Crystal record: Ta2Ti3Ir (R-3m)

This crystal was modelled from Zr2Ti3Ir (R-3m; itself a constructed crystal) by replacing Zr by Ta.

We optimised the atoms and lattice with plane-wave r2SCAN in our DFT code, keeping the symmetry. For comparison we relaxed it with the hybrid HSE06 (our DFT code), PBEsol (our DFT code) and the machine-learned potential SevenNet-0.

Computing times, on virtual CPUs of a shared AMD EPYC server
Method | k-points | One run
r2SCAN (our DFT code) | 8×8×8 | 36 s on 1 CPU
r2SCAN (VASP) | 8×8×8 | not given
PBEsol (our DFT code) | 8×8×8 | 24 s on 1 CPU
SCAN+rVV10 (VASP) | 8×8×8 | not given
revTPSS (VASP) | 8×8×8 | not given
HSE06 (our DFT code) | 7×7×7 | 43 s on 4 CPUs
HISS (our DFT code) | 7×7×7 | 41 s on 4 CPUs
SevenNet-0 | n/a | under 1 s on 1 CPU
One run is the wall time to compute the 6-atom cell from scratch, at fixed geometry with those k-points, plus any analysis of its bands, orbitals and charges, which differs between methods.

HSE06 tends to make a metal's bands too wide and its moments too large, so a GGA is often nearer to measurement. The density of states is a broadened average over interpolated bands, and can be 20% or more from the value at the Fermi level itself.

The crystal is trigonal (R-3m). Its primitive cell in extended XYZ format, in Å:
6
Lattice="2.6462 1.5278 4.1143 -2.6462 1.5278 4.1143 0 -3.0556 4.1143" pbc="T T T"
Ti 0 -1.528 2.057
Ti 1.323 0.764 2.057
Ti -1.323 0.764 2.057
Ta 0 0 4.647
Ta 0 0 7.696
Ir 0 0 0

Formation energy (eV/atom): r2SCAN gives −0.404, HSE06 gives −0.459, PBEsol gives −0.362, SevenNet-0 gives −0.300
Volume per atom (Å³): r2SCAN gives 16.63, HSE06 gives 16.61, PBEsol gives 16.23, SevenNet-0 gives 17.14
Bulk modulus (GPa): HSE06 gives 195, PBEsol gives 192, SevenNet-0 gives 162
Density of states at E_F (states/eV per atom): r2SCAN gives 0.80, HSE06 gives 0.55, PBEsol gives 0.87
Shear modulus (GPa): HSE06 gives 105, PBEsol gives 81, SevenNet-0 gives 31
Debye temperature from elasticity (K): HSE06 gives 391, PBEsol gives 344, SevenNet-0 gives 219
Highest phonon at Γ (cm⁻¹): r2SCAN gives 432, HSE06 gives 449, PBEsol gives 429, SevenNet-0 gives 291

It has no band gap in r2SCAN, and the states at the Fermi level are mainly Ti d and Ta d. It has none in HSE06 or HISS either.

At 0 K, r2SCAN finds no imaginary vibration at the zone centre, though SevenNet-0 finds a vibration that is very soft or unstable.